Relaxed structures from a DFT study of Al at the coincidence interface of Ir(111) with Ta-terminated WC-type TaN(0001)

They can include metastable forms and reference structures, such as a clean host or a free molecule. Learned potentials proposed many of the starting structures, and made any amorphous part.

A periodic cell (AlIr95N39Ta52), relaxed in r2SCAN with the first 42 atoms held:
187
Lattice="10.8748 0 0 -5.4374 9.4178 0 -5.4374 3.1393 24.319" pbc="T T T"
N 0.795 2.905 20.418
N 3.692 3.577 20.423
N -1.303 5.081 20.423
N 1.629 5.771 20.401
N -6.347 6.482 20.418
N -0.437 7.926 20.418
N 2.497 8.655 20.423
N -4.267 4.31 20.462
N -3.405 7.219 20.454
N -5.475 9.406 20.454
N -2.546 10.105 20.454
N 0.405 10.814 20.462
N -7.564 11.607 20.462
Ta 5.283 3.018 21.908
Ta -2.583 3.983 21.908
Ta 0.355 4.648 21.879
Ta 3.238 5.229 21.879
Ta -4.751 5.972 21.906
Ta -1.693 6.804 21.905
Ta 1.294 7.435 21.879
Ta -6.691 8.131 21.905
Ta -3.809 8.91 21.89
Ta -0.793 9.563 21.906
Ta -8.689 10.312 21.908
Ta -5.882 11.196 21.906
Ta -3.043 11.796 21.905
Ir 1.629 5.771 24.042
Ir 0.355 3.316 24.122
Ir 3.125 3.526 24.098
Ir -1.063 5.597 24.098
Ir -6.483 5.896 24.122
Ir -5.123 8.137 24.125
Ir 0.139 8.101 24.122
Ir -8.05 8.189 24.098
Ir -2.482 8.158 24.125
Ir -3.821 10.435 24.125
Ir -3.694 5.772 24.177
Ir -6.584 10.38 24.177
Ir -1.148 10.579 24.177
Ir -2.432 3.304 24.312
Ir -5.079 3.487 24.312
Ir -9.352 10.521 24.312
Ir 3.03 1.799 2.135
Ir 5.733 1.821 2.093
Ir 0.28 1.893 2.144
Ir 8.428 1.878 2.092
Ir -1.123 4.216 2.101
Ir 1.648 4.204 2.093
Ir 4.348 4.165 2.099
Ir 7.034 4.187 2.095
Ir -2.504 6.539 2.13
Ir 0.254 6.535 2.088
Ir 5.653 6.54 2.136
Ir 2.978 6.572 2.085
Ir -1.054 8.865 2.136
Ir 1.655 8.923 2.103
Ir 4.362 8.961 2.128
Ir -3.809 8.905 2.2
Ir 4.355 1.047 4.317
Ir 7.077 1.047 4.312
Ir -1.08 1.082 4.317
Ir -2.453 3.424 4.315
Ir 0.272 3.438 4.321
Ir 2.981 3.413 4.322
Ir 5.694 3.401 4.314
Ir -3.83 5.76 4.33
Ir -1.087 5.773 4.326
Ir 1.629 5.762 4.3
Ir 4.323 5.759 4.321
Ir 0.289 8.109 4.327
Ir 2.986 8.117 4.322
Ir 1.631 1.069 4.357
Ir -5.182 8.115 4.358
Ir -2.439 8.114 4.36
Ir -1.095 2.615 6.526
Ir 4.324 2.636 6.52
Ir 7.064 2.62 6.508
Ir -2.422 4.987 6.533
Ir 5.709 4.98 6.531
Ir -5.179 9.687 6.541
Ir -2.447 9.701 6.548
Ir 0.272 9.693 6.545
Ir 2.984 9.669 6.519
Ir 1.61 2.645 6.558
Ir 0.278 4.986 6.561
Ir 2.973 4.991 6.557
Ir -3.798 7.335 6.551
Ir -1.061 7.344 6.562
Ir 1.627 7.34 6.579
Ir 4.333 7.319 6.555
Ir 8.407 1.778 8.693
Ir 2.958 1.853 8.744
Ir 5.649 1.896 8.691
Ir 4.359 4.229 8.749
Ir 7.113 4.197 8.702
Ir 4.359 8.864 8.743
Ir 0.24 1.795 8.763
Ir -1.072 4.149 8.758
Ir 1.635 4.203 8.793
Ir 0.248 6.535 8.803
Ir 5.745 6.548 8.77
Ir -2.425 6.569 8.752
Ir 2.993 6.551 8.793
Ir -3.815 8.904 8.751
Ir -1.114 8.938 8.777
Al 1.586 8.863 8.767
Ir 1.508 10.438 10.846
Ir -2.44 3.287 10.896
Ir 5.765 3.474 10.878
Ir -3.704 5.724 11.004
Ir -6.644 10.367 11.002
Ir -1.127 10.575 11
Ir 0.326 3.345 11.054
Ir 3.069 3.51 11.069
Ir -1.062 5.602 11.091
Ir 4.367 5.832 11.059
Ir 0.123 8.035 11.133
Ir -5.154 8.088 11.066
Ir 2.839 8.127 11.063
Ir -2.472 8.16 11.052
Ir -3.862 10.449 11.053
Ir 1.616 5.768 11.189
Ta -0.457 1.778 13.279
Ta 2.397 2.375 13.288
Ta 5.29 3.039 13.287
Ta -2.581 3.993 13.286
Ta 0.345 4.651 13.326
Ta 3.242 5.228 13.326
Ta -4.741 5.991 13.288
Ta -1.684 6.821 13.288
Ta 1.306 7.452 13.334
Ta 4.176 8.15 13.284
Ta -3.813 8.916 13.284
Ta -0.788 9.595 13.293
Ta 2.181 10.33 13.273
N -2.122 2.196 14.734
N -4.265 4.327 14.735
N -3.404 7.23 14.734
N -5.477 9.41 14.732
N -2.548 10.109 14.734
N 0.398 10.825 14.74
N 0.793 2.905 14.774
N 3.691 3.583 14.776
N -1.302 5.088 14.777
N 1.627 5.776 14.799
N 4.528 6.491 14.776
N -0.436 7.937 14.779
N 2.497 8.676 14.776
Ta 2.466 2.388 16.164
Ta 5.391 3.11 16.16
Ta -2.563 3.854 16.159
Ta 0.369 4.575 16.177
Ta 3.298 5.288 16.178
Ta -4.658 6.015 16.162
Ta -1.724 6.746 16.164
Ta 1.218 7.47 16.18
Ta -6.732 8.198 16.163
Ta -3.81 8.916 16.154
Ta -0.871 9.633 16.164
Ta 2.058 10.373 16.157
Ta -5.898 11.102 16.159
N 0.792 2.876 17.597
N 3.723 3.587 17.598
N -4.236 4.322 17.598
N -1.314 5.056 17.599
N 1.629 5.775 17.6
N -6.318 6.501 17.597
N -3.399 7.223 17.596
N -0.464 7.949 17.599
N 2.477 8.685 17.598
N -5.479 9.405 17.595
N -2.55 10.115 17.596
N 0.383 10.842 17.598
N -7.573 11.581 17.597
Ta 5.391 3.105 19.037
Ta -2.564 3.849 19.037
Ta 0.369 4.572 19.022
Ta 3.298 5.283 19.022
Ta -4.658 6.011 19.032
Ta -1.726 6.741 19.03
Ta 1.218 7.465 19.022
Ta -6.731 8.194 19.029
Ta -3.809 8.912 19.032
Ta -0.871 9.629 19.033
Ta -8.816 10.367 19.036
Ta -5.898 11.099 19.032
Ta -2.971 11.802 19.03

A periodic cell (AlIr95N39Ta52), relaxed in r2SCAN with the first 42 atoms held:
187
Lattice="10.8748 0 0 -5.4374 9.4178 0 -5.4374 3.1393 24.319" pbc="T T T"
N 0.795 2.905 20.418
N 3.692 3.577 20.423
N -1.303 5.081 20.423
N 1.629 5.771 20.401
N -6.347 6.482 20.418
N -0.437 7.926 20.418
N 2.497 8.655 20.423
N -4.267 4.31 20.462
N -3.405 7.219 20.454
N -5.475 9.406 20.454
N -2.546 10.105 20.454
N 0.405 10.814 20.462
N -7.564 11.607 20.462
Ta 5.283 3.018 21.908
Ta -2.583 3.983 21.908
Ta 0.355 4.648 21.879
Ta 3.238 5.229 21.879
Ta -4.751 5.972 21.906
Ta -1.693 6.804 21.905
Ta 1.294 7.435 21.879
Ta -6.691 8.131 21.905
Ta -3.809 8.91 21.89
Ta -0.793 9.563 21.906
Ta -8.689 10.312 21.908
Ta -5.882 11.196 21.906
Ta -3.043 11.796 21.905
Ir 1.629 5.771 24.042
Ir 0.355 3.316 24.122
Ir 3.125 3.526 24.098
Ir -1.063 5.597 24.098
Ir -6.483 5.896 24.122
Ir -5.123 8.137 24.125
Ir 0.139 8.101 24.122
Ir -8.05 8.189 24.098
Ir -2.482 8.158 24.125
Ir -3.821 10.435 24.125
Ir -3.694 5.772 24.177
Ir -6.584 10.38 24.177
Ir -1.148 10.579 24.177
Ir -2.432 3.304 24.312
Ir -5.079 3.487 24.312
Ir -9.352 10.521 24.312
Ir 3.03 1.809 2.13
Ir 5.734 1.829 2.101
Ir 0.287 1.899 2.136
Ir 8.432 1.882 2.093
Ir -1.12 4.219 2.106
Ir 1.658 4.199 2.093
Ir 4.35 4.171 2.1
Ir 7.035 4.193 2.096
Ir -2.505 6.547 2.131
Ir 0.259 6.546 2.094
Ir 5.656 6.546 2.138
Ir 2.982 6.58 2.089
Ir -1.052 8.875 2.136
Ir 1.66 8.932 2.098
Ir 4.365 8.966 2.13
Ir -3.807 8.914 2.202
Ir -1.085 1.087 4.331
Ir 4.368 1.054 4.335
Ir 7.078 1.063 4.314
Ir -2.442 3.439 4.301
Ir 0.276 3.442 4.322
Ir 2.98 3.426 4.315
Ir 5.697 3.408 4.316
Ir -3.827 5.767 4.332
Ir -1.083 5.78 4.322
Ir 1.632 5.774 4.309
Ir 4.328 5.764 4.323
Ir 0.29 8.106 4.309
Ir 2.991 8.126 4.324
Ir 1.636 1.08 4.359
Ir -5.178 8.127 4.357
Ir -2.437 8.125 4.36
Ir -1.093 2.636 6.527
Ir 7.07 2.639 6.512
Ir -2.42 4.996 6.523
Ir 5.713 4.989 6.532
Ir -1.063 7.353 6.549
Ir 0.276 9.704 6.536
Ir 2.983 9.678 6.527
Ir 4.348 2.648 6.553
Ir 1.624 2.654 6.552
Ir 0.283 4.995 6.567
Ir 2.986 4.992 6.561
Ir -3.792 7.342 6.553
Ir 1.625 7.339 6.559
Ir 4.342 7.324 6.558
Ir -5.171 9.695 6.552
Ir -2.439 9.713 6.554
Ir 8.422 1.809 8.689
Ir 2.938 1.858 8.744
Al 5.661 1.89 8.68
Ir -1.063 4.171 8.75
Ir 7.126 4.24 8.697
Ir -2.418 6.582 8.75
Ir 1.603 8.893 8.746
Ir 0.246 1.815 8.772
Ir 1.651 4.201 8.795
Ir 4.354 4.255 8.752
Ir 0.261 6.562 8.792
Ir 2.989 6.571 8.798
Ir 5.754 6.561 8.773
Ir -3.802 8.92 8.756
Ir 4.348 8.886 8.75
Ir -1.108 8.96 8.772
Ir 1.495 10.538 10.848
Ir -2.437 3.327 10.874
Ir 5.766 3.492 10.854
Ir -3.698 5.756 11.017
Ir 0.191 8.129 11.05
Ir -6.617 10.402 11.009
Ir -1.123 10.606 11.01
Ir 0.334 3.367 11.05
Ir 3.093 3.536 11.094
Ir -1.044 5.648 11.076
Ir 4.362 5.888 11.076
Ir -5.13 8.115 11.051
Ir -2.445 8.179 11.072
Ir 2.844 8.169 11.096
Ir -3.855 10.469 11.068
Ir 1.629 5.782 11.18
Ta -0.451 1.771 13.285
Ta 2.4 2.372 13.293
Ta 5.291 3.009 13.276
Ta -2.585 3.972 13.282
Ta 0.344 4.648 13.323
Ta 3.238 5.221 13.325
Ta -4.745 5.977 13.291
Ta -1.71 6.795 13.293
Ta 1.288 7.444 13.324
Ta 4.187 8.134 13.293
Ta -3.815 8.912 13.288
Ta -0.813 9.569 13.289
Ta 2.177 10.305 13.261
N -2.128 2.175 14.729
N -4.267 4.314 14.734
N -3.409 7.219 14.738
N -5.478 9.406 14.737
N -2.552 10.103 14.737
N 0.39 10.809 14.734
N 0.793 2.901 14.776
N 3.696 3.576 14.773
N -1.308 5.078 14.775
N 1.625 5.771 14.796
N 4.526 6.483 14.781
N -0.443 7.928 14.776
N 2.492 8.66 14.77
Ta 2.465 2.382 16.165
Ta 5.39 3.102 16.156
Ta -2.567 3.844 16.157
Ta 0.367 4.569 16.176
Ta 3.297 5.281 16.177
Ta -4.66 6.007 16.163
Ta -1.728 6.738 16.165
Ta 1.215 7.462 16.176
Ta -6.735 8.191 16.165
Ta -3.812 8.909 16.157
Ta -0.874 9.625 16.162
Ta 2.055 10.363 16.152
Ta -5.901 11.095 16.161
N 0.791 2.872 17.597
N 3.723 3.582 17.598
N -4.237 4.316 17.597
N -1.316 5.049 17.598
N 1.627 5.771 17.599
N -6.32 6.496 17.598
N -3.401 7.218 17.596
N -0.466 7.943 17.598
N 2.474 8.679 17.596
N -5.481 9.4 17.596
N -2.551 10.11 17.596
N 0.381 10.836 17.596
N -7.576 11.575 17.595
Ta 5.391 3.102 19.036
Ta -2.565 3.846 19.036
Ta 0.368 4.57 19.021
Ta 3.298 5.281 19.022
Ta -4.658 6.008 19.033
Ta -1.727 6.739 19.03
Ta 1.217 7.462 19.021
Ta -6.732 8.191 19.03
Ta -3.81 8.91 19.033
Ta -0.872 9.626 19.032
Ta -8.817 10.364 19.035
Ta -5.899 11.096 19.032
Ta -2.971 11.8 19.03

A periodic cell (AlIr95N39Ta52), relaxed in r2SCAN with the first 42 atoms held:
187
Lattice="10.8748 0 0 -5.4374 9.4178 0 -5.4374 3.1393 24.319" pbc="T T T"
N 0.795 2.905 20.418
N 3.692 3.577 20.423
N -1.303 5.081 20.423
N 1.629 5.771 20.401
N -6.347 6.482 20.418
N -0.437 7.926 20.418
N 2.497 8.655 20.423
N -4.267 4.31 20.462
N -3.405 7.219 20.454
N -5.475 9.406 20.454
N -2.546 10.105 20.454
N 0.405 10.814 20.462
N -7.564 11.607 20.462
Ta 5.283 3.018 21.908
Ta -2.583 3.983 21.908
Ta 0.355 4.648 21.879
Ta 3.238 5.229 21.879
Ta -4.751 5.972 21.906
Ta -1.693 6.804 21.905
Ta 1.294 7.435 21.879
Ta -6.691 8.131 21.905
Ta -3.809 8.91 21.89
Ta -0.793 9.563 21.906
Ta -8.689 10.312 21.908
Ta -5.882 11.196 21.906
Ta -3.043 11.796 21.905
Ir 1.629 5.771 24.042
Ir 0.355 3.316 24.122
Ir 3.125 3.526 24.098
Ir -1.063 5.597 24.098
Ir -6.483 5.896 24.122
Ir -5.123 8.137 24.125
Ir 0.139 8.101 24.122
Ir -8.05 8.189 24.098
Ir -2.482 8.158 24.125
Ir -3.821 10.435 24.125
Ir -3.694 5.772 24.177
Ir -6.584 10.38 24.177
Ir -1.148 10.579 24.177
Ir -2.432 3.304 24.312
Ir -5.079 3.487 24.312
Ir -9.352 10.521 24.312
Ir 3.014 1.807 2.132
Ir 5.719 1.826 2.095
Ir 0.27 1.901 2.137
Ir 8.418 1.88 2.097
Ir -1.13 4.216 2.107
Ir 1.637 4.201 2.09
Ir 4.334 4.169 2.1
Ir 7.023 4.191 2.095
Ir -2.515 6.541 2.13
Ir 0.245 6.537 2.087
Ir 5.641 6.545 2.134
Ir 2.965 6.577 2.089
Ir -1.064 8.87 2.136
Ir 1.645 8.928 2.102
Ir 4.351 8.967 2.128
Ir -3.82 8.911 2.2
Ir -1.11 1.077 4.33
Ir 4.342 1.051 4.332
Ir 7.057 1.057 4.309
Ir -2.478 3.429 4.317
Ir 0.247 3.437 4.327
Ir 2.963 3.419 4.323
Ir 5.673 3.41 4.309
Ir -3.852 5.767 4.325
Ir -1.109 5.78 4.326
Ir 1.608 5.774 4.311
Ir 4.304 5.765 4.319
Ir 0.271 8.116 4.319
Ir 2.969 8.123 4.324
Ir 1.611 1.072 4.356
Ir -5.2 8.12 4.356
Ir -2.461 8.12 4.352
Ir -1.127 2.622 6.534
Ir 7.041 2.636 6.497
Ir 1.576 2.656 6.533
Ir 4.298 2.653 6.532
Ir -2.453 4.992 6.522
Ir 5.684 4.993 6.529
Ir -3.821 7.342 6.547
Ir -1.093 7.334 6.532
Ir -5.203 9.69 6.546
Ir -2.473 9.707 6.548
Ir 0.237 9.705 6.537
Ir 2.947 9.668 6.539
Ir 0.245 4.984 6.559
Ir 2.948 5 6.563
Ir 1.594 7.336 6.573
Ir 4.314 7.327 6.555
Ir 8.362 1.789 8.718
Ir 2.926 1.871 8.739
Ir 5.651 1.912 8.697
Ir 7.087 4.215 8.693
Ir 4.318 4.255 8.742
Ir -2.445 6.58 8.742
Ir 0.213 1.814 8.755
Ir -1.109 4.155 8.764
Ir 1.603 4.192 8.793
Ir 0.23 6.536 8.788
Ir 2.949 6.582 8.802
Ir 5.727 6.566 8.772
Ir -3.828 8.922 8.755
Ir -1.139 8.929 8.757
Ir 1.541 8.921 8.783
Ir 4.317 8.89 8.753
Al -1.271 10.627 10.823
Ir -2.518 3.285 10.896
Ir 5.718 3.581 10.878
Ir -3.713 5.753 10.994
Ir -2.472 8.215 11.047
Ir -6.65 10.387 11.008
Ir 1.228 10.459 11.024
Ir 0.283 3.349 11.055
Ir 3.039 3.521 11.062
Ir -1.087 5.601 11.088
Ir 4.321 5.883 11.056
Ir 0.127 7.992 11.103
Ir -5.152 8.11 11.064
Ir 2.774 8.19 11.111
Ir -3.915 10.468 11.055
Ir 1.589 5.787 11.193
Ta -0.426 1.751 13.293
Ta 2.429 2.366 13.286
Ta 5.35 2.987 13.276
Ta -2.533 3.983 13.288
Ta 0.358 4.644 13.326
Ta 3.261 5.217 13.324
Ta -4.736 5.976 13.281
Ta -1.67 6.826 13.288
Ta 1.332 7.441 13.341
Ta -6.666 8.139 13.29
Ta -3.763 8.91 13.288
Ta -0.735 9.536 13.281
Ta 2.215 10.327 13.304
N -2.093 2.19 14.744
N -4.24 4.31 14.725
N -3.389 7.221 14.734
N -5.456 9.403 14.736
N -2.53 10.093 14.741
N 0.443 10.805 14.742
N 0.82 2.896 14.774
N 3.725 3.56 14.758
N -1.278 5.084 14.781
N 1.648 5.768 14.8
N 4.549 6.478 14.777
N -0.411 7.939 14.773
N 2.519 8.666 14.784
Ta 2.488 2.378 16.161
Ta 5.412 3.099 16.155
Ta -2.544 3.849 16.161
Ta 0.389 4.57 16.178
Ta 3.317 5.278 16.174
Ta -4.641 6.005 16.159
Ta -1.709 6.741 16.165
Ta 1.236 7.464 16.182
Ta -6.715 8.189 16.166
Ta -3.792 8.907 16.156
Ta -0.854 9.628 16.156
Ta 2.079 10.364 16.168
Ta -5.878 11.096 16.164
N 0.807 2.871 17.597
N 3.737 3.581 17.595
N -4.224 4.316 17.596
N -1.301 5.052 17.599
N 1.642 5.769 17.6
N -6.306 6.494 17.597
N -3.388 7.217 17.595
N -0.453 7.945 17.597
N 2.489 8.678 17.602
N -5.466 9.399 17.597
N -2.536 10.109 17.595
N 0.393 10.836 17.598
N -7.56 11.577 17.6
Ta 5.397 3.102 19.036
Ta -2.558 3.847 19.037
Ta 0.376 4.569 19.022
Ta 3.305 5.28 19.021
Ta -4.652 6.007 19.032
Ta -1.72 6.739 19.029
Ta 1.224 7.462 19.023
Ta -6.724 8.191 19.031
Ta -3.803 8.91 19.033
Ta -0.865 9.626 19.032
Ta -8.81 10.364 19.039
Ta -5.891 11.096 19.033
Ta -2.964 11.8 19.029

A slab (AlIr95N39Ta52, net moment 4 μB), relaxed in r2SCAN with the first 42 atoms held:
187
Lattice="10.8748 0 0 -5.4374 9.4178 0 0 0 34.94" pbc="T T F"
N 0.794 2.904 13.614
N 3.691 3.576 13.62
N -1.304 5.081 13.62
N 1.628 5.771 13.597
N 4.528 6.481 13.614
N -0.437 7.926 13.614
N 2.497 8.654 13.62
N 2.89 0.687 13.651
N 5.841 1.395 13.658
N 8.748 2.189 13.658
N 6.608 4.309 13.658
N -3.405 7.219 13.651
N 5.399 9.405 13.651
Ta 4.644 0.145 15.103
Ta 7.623 0.894 15.105
Ta -0.446 1.777 15.103
Ta 2.394 2.377 15.102
Ta 5.282 3.017 15.105
Ta 8.292 3.983 15.105
Ta 0.354 4.648 15.075
Ta 3.237 5.228 15.075
Ta 6.123 5.971 15.103
Ta -1.693 6.804 15.102
Ta 1.293 7.435 15.075
Ta 4.184 8.131 15.102
Ta -3.809 8.91 15.086
Ir 1.628 5.771 17.238
Ir 1.616 1.017 17.322
Ir 0.355 3.316 17.318
Ir 3.124 3.526 17.295
Ir -1.064 5.597 17.295
Ir 4.391 5.895 17.318
Ir 0.139 8.101 17.318
Ir 5.751 8.137 17.322
Ir -2.483 8.158 17.322
Ir 2.824 8.189 17.295
Ir 9.727 0.962 17.374
Ir 4.289 1.16 17.374
Ir 7.18 5.771 17.374
Ir 6.96 1.103 17.509
Ir 8.442 3.304 17.509
Ir 5.795 3.487 17.509
Ta 4.556 0.216 6.505
Ta 7.484 0.942 6.506
Ta -0.464 1.665 6.505
Ta 2.465 2.388 6.504
Ta 5.393 3.113 6.506
Ta 8.319 3.838 6.506
Ta 0.372 4.562 6.5
Ta 3.302 5.287 6.5
Ta 6.229 6.012 6.505
Ta -1.72 6.736 6.504
Ta 1.209 7.462 6.5
Ta 4.138 8.186 6.504
Ta -3.81 8.91 6.507
N 2.883 0.697 7.97
N 5.811 1.423 7.97
N 8.739 2.149 7.97
N 0.792 2.872 7.966
N 3.72 3.595 7.966
N 6.646 4.321 7.97
N -1.302 5.046 7.966
N 1.628 5.77 7.961
N 4.557 6.495 7.966
N -3.393 7.22 7.97
N -0.464 7.944 7.966
N 2.466 8.67 7.966
N 5.394 9.394 7.97
Ta 4.557 0.215 9.36
Ta 7.486 0.942 9.361
Ta -0.463 1.667 9.36
Ta 2.465 2.388 9.357
Ta 5.393 3.112 9.361
Ta 8.318 3.84 9.361
Ta 0.372 4.564 9.35
Ta 3.301 5.286 9.35
Ta 6.227 6.012 9.36
Ta -1.72 6.737 9.357
Ta 1.211 7.462 9.35
Ta 4.139 8.187 9.357
Ta -3.809 8.91 9.361
N 2.886 0.696 10.798
N 5.815 1.421 10.799
N 8.738 2.153 10.799
N 0.792 2.873 10.789
N 3.721 3.59 10.789
N 6.643 4.319 10.799
N -1.307 5.048 10.789
N 1.628 5.771 10.777
N 4.556 6.495 10.789
N -3.395 7.218 10.799
N -0.463 7.943 10.789
N 2.47 8.673 10.789
N 5.394 9.397 10.798
Ta 4.565 0.209 12.232
Ta 7.494 0.944 12.236
Ta -0.461 1.677 12.232
Ta 2.466 2.384 12.226
Ta 5.391 3.104 12.236
Ta 8.312 3.846 12.236
Ta 0.37 4.569 12.212
Ta 3.297 5.282 12.212
Ta 6.218 6.008 12.232
Ta -1.724 6.738 12.226
Ta 1.217 7.461 12.212
Ta 4.142 8.189 12.226
Ta -3.809 8.91 12.234
Ir 0.258 0.258 19.608
Ir 2.978 0.298 19.609
Ir 8.369 0.263 19.647
Ir 1.658 2.651 19.616
Ir 4.363 2.69 19.646
Ir -2.407 4.945 19.647
Ir 0.295 4.965 19.613
Ir 2.993 5.02 19.613
Ir -3.784 7.341 19.608
Ir -1.087 7.308 19.617
Ir 1.598 7.33 19.614
Ir 4.319 7.357 19.617
Ir 5.651 0.264 19.651
Ir -1.049 2.591 19.651
Ir 7.067 2.632 19.724
Ir 5.723 5.043 19.65
Ir 0.293 1.834 21.837
Ir 2.994 1.852 21.84
Ir -1.065 4.184 21.842
Ir 1.646 4.201 21.834
Ir 4.354 4.231 21.842
Ir 0.263 6.544 21.834
Ir -2.445 6.553 21.84
Ir 2.984 6.571 21.834
Ir 5.71 6.582 21.837
Ir -3.807 8.911 21.838
Ir -1.11 8.899 21.837
Ir 1.604 8.901 21.843
Ir 4.345 8.912 21.84
Ir 5.695 1.847 21.87
Ir 8.436 1.835 21.87
Ir 7.074 4.216 21.87
Ir 1.633 1.06 24.079
Ir 4.356 1.062 24.056
Ir 7.069 1.057 24.072
Ir 9.786 1.069 24.056
Ir 0.278 3.415 24.068
Ir 2.991 3.415 24.066
Ir 5.704 3.422 24.072
Ir 8.435 3.42 24.072
Ir -1.089 5.773 24.066
Ir 1.632 5.772 24.058
Ir 4.35 5.778 24.068
Ir 7.066 5.768 24.056
Ir -2.451 8.127 24.08
Ir 0.267 8.124 24.068
Ir 2.993 8.129 24.067
Ir 5.712 8.13 24.08
Ir 0.289 0.273 26.297
Ir 2.979 0.269 26.297
Ir 5.703 0.282 26.269
Ir 8.437 0.285 26.267
Ir -1.085 2.626 26.269
Ir 1.637 2.621 26.283
Ir 4.353 2.624 26.267
Ir 7.07 2.634 26.285
Ir -2.454 4.993 26.267
Ir 0.273 4.987 26.275
Ir 2.995 4.987 26.274
Ir 5.717 4.993 26.269
Ir -1.096 7.346 26.283
Ir 1.632 7.344 26.275
Ir -3.806 7.359 26.297
Ir 4.361 7.351 26.283
Ir 5.694 1.836 28.445
Ir 8.447 1.841 28.444
Ir -1.087 4.202 28.449
Ir 1.636 4.197 28.448
Ir 4.354 4.202 28.45
Ir 7.072 4.223 28.444
Ir 0.269 6.557 28.448
Ir 2.999 6.564 28.448
Ir 1.633 8.915 28.45
Ir 0.271 1.883 28.452
Ir 2.996 1.876 28.454
Ir -2.422 6.539 28.453
Ir 5.684 6.54 28.453
Ir -1.056 8.898 28.453
Ir 4.325 8.901 28.454
Al -3.805 8.912 28.556
